Relaxed surfaces of KTlZnSiTe4 (I222)

Miller indices refer to the conventional cell with roughly a = 8.6 Å, b = 8.6 Å, c = 6.9 Å. A slab's termination, or an adsorbate's site, needn't be the most stable one. Unless it was free, the lattice is the bulk crystal's, which may come from another functional.

A (110) slab (6 K, 6 Si, 24 Te, 6 Tl and 6 Zn atoms), relaxed in r2SCAN:
48
Lattice="6.902 0 0 0 12.0967 0 0 0 33.704" pbc="T T F"
K 6.898 2.973 8.119
Tl 0.059 9.217 8.277
Te 5.105 -0.001 8.821
Te 1.518 6.106 8.806
Zn 3.392 6.112 10.722
Zn 0.034 0.06 10.836
Si 3.496 0.054 10.773
Te 1.885 2.007 10.808
Te 5.233 4.171 10.837
Si 6.869 6.108 10.811
Te 5.259 8.077 10.767
Te 1.882 10.183 10.84
Te 1.618 6.138 12.742
Te 5.075 0.071 12.766
Tl 0.003 3.114 13.753
K 6.895 9.154 13.812
K 3.45 3.115 13.854
Tl 3.45 9.201 13.901
Te 1.616 0.104 14.886
Te 5.058 6.161 14.885
Te 5.297 2.093 16.838
Si 0.007 0.127 16.852
Zn 3.456 0.127 16.852
Te 1.829 4.213 16.852
Si 3.446 6.176 16.852
Zn 6.891 6.176 16.852
Te 1.829 8.138 16.852
Te 5.297 10.259 16.866
Te 1.616 0.15 18.819
Te 5.058 6.191 18.819
Tl 3.45 3.15 19.803
K 3.45 9.237 19.85
K 6.895 3.197 19.892
Tl 0.003 9.238 19.951
Te 5.075 0.184 20.938
Te 1.618 6.213 20.962
Zn 0.034 0.194 22.868
Si 3.496 0.2 22.931
Te 1.882 2.168 22.864
Te 5.259 4.274 22.938
Si 6.869 6.243 22.893
Te 5.233 8.18 22.867
Te 1.885 10.345 22.896
Zn 3.392 6.24 22.982
Te 5.105 0.255 24.883
Te 1.518 6.245 24.898
Tl 0.059 3.135 25.427
K 6.898 9.379 25.585

A (110) slab (3 K, 3 Si, 12 Te, 3 Tl and 3 Zn atoms), relaxed in r2SCAN with the first 11 atoms held:
24
Lattice="6.902 0 0 3.451 6.0483 0 0 0 32.6455" pbc="T T F"
Te 5.064 0.079 12.769
K 3.451 3.12 13.828
Tl 6.902 3.12 13.828
Te 1.613 0.112 14.887
Te 5.289 2.093 16.847
Zn 3.451 0.127 16.852
Si 6.902 0.127 16.852
Te 8.74 4.21 16.857
Te 1.613 0.143 18.817
Tl 3.451 3.183 19.876
K 6.902 3.183 19.876
K 6.892 2.931 7.965
Tl 3.446 3.247 8.369
Te 5.053 0.021 8.669
Si 3.465 0.046 10.765
Zn 6.844 0.037 10.816
Te 1.779 2.034 10.768
Te 5.213 4.089 10.791
Te 5.041 0.188 20.746
Si 3.419 0.188 22.718
Zn 6.853 0.222 22.835
Te 1.827 2.158 22.793
Te 5.223 4.307 22.811
Te 4.989 0.21 24.662

A (100) slab (3 K, 3 Si, 12 Te, 3 Tl and 3 Zn atoms), relaxed in r2SCAN:
24
Lattice="6.902 0 0 0 8.5085 0 0 0 26.9458" pbc="T T F"
Te 1.58 1.38 7.756
Te 5.322 7.129 7.756
K 3.451 4.254 9.05
Zn 3.451 0 9.053
Si 0 0 9.151
Tl 0 4.254 9.594
Te 5.272 1.379 10.558
Te 1.63 7.13 10.558
Te 1.845 2.854 12.087
Te 5.057 5.654 12.087
K 0 0 13.473
Tl 3.451 0 13.473
Zn 0 4.254 13.473
Si 3.451 4.254 13.473
Te 5.057 2.854 14.859
Te 1.845 5.654 14.859
Te 1.63 1.379 16.388
Te 5.272 7.13 16.388
Tl 0 4.254 17.351
Si 0 0 17.795
Zn 3.451 0 17.893
K 3.451 4.254 17.896
Te 5.322 1.38 19.19
Te 1.58 7.129 19.19

A (010) slab (3 K, 3 Si, 12 Te, 3 Tl and 3 Zn atoms), relaxed in r2SCAN:
24
Lattice="6.902 0 0 0 8.5986 0 0 0 26.8405" pbc="T T F"
Te 5.285 1.379 7.773
Te 1.617 7.219 7.773
K 0 4.299 9.048
Si 0 0 9.124
Zn 3.451 0 9.115
Tl 3.451 4.299 9.494
Te 1.601 1.404 10.552
Te 5.301 7.194 10.552
Te 5.07 2.903 12.034
Te 1.832 5.696 12.034
Tl 0 0 13.42
K 3.451 0 13.42
Zn 0 4.299 13.42
Si 3.451 4.299 13.42
Te 1.832 2.903 14.806
Te 5.07 5.696 14.806
Te 5.301 1.404 16.289
Te 1.601 7.194 16.289
Tl 3.451 4.299 17.346
Si 0 0 17.716
Zn 3.451 0 17.726
K 0 4.299 17.793
Te 1.617 1.379 19.067
Te 5.285 7.219 19.067

A (130) slab (4 K, 4 Si, 16 Te, 4 Tl and 4 Zn atoms), relaxed in r2SCAN with the first 10 atoms held:
32
Lattice="6.902 0 0 3.451 13.5814 0 0 0 27.1458" pbc="T T F"
Si 3.451 0.085 12.226
Zn 6.902 0.085 12.226
Te 5.289 11.909 13.106
Te 5.064 7.362 13.167
K 3.451 4.168 13.573
Tl 6.902 4.168 13.573
Te 5.064 0.974 13.979
Te 8.74 10.009 14.04
Si 3.451 8.251 14.92
Zn 6.902 8.251 14.92
Te 1.645 4.774 7.914
Te 5.34 7.257 8.727
Zn 3.509 5.417 9.579
Si 6.959 5.526 9.646
Te 8.515 12.812 10.517
Te 5.369 3.777 10.579
Tl 3.501 8.918 10.757
K 6.969 9.684 10.834
Te 1.807 1.83 11.415
Te 8.479 6.424 11.513
Te 1.861 6.462 15.835
Tl 6.909 12.461 15.832
Te 1.626 1.908 16.01
K 3.439 12.361 16.237
Te 5.034 9.121 16.719
Te 5.269 4.427 16.779
Zn 3.444 2.625 17.803
Si 6.896 2.715 17.78
Tl 3.398 6.197 18.606
Te 5.32 0.999 18.714
K 6.842 6.857 18.74
Te 1.568 3.665 19.532
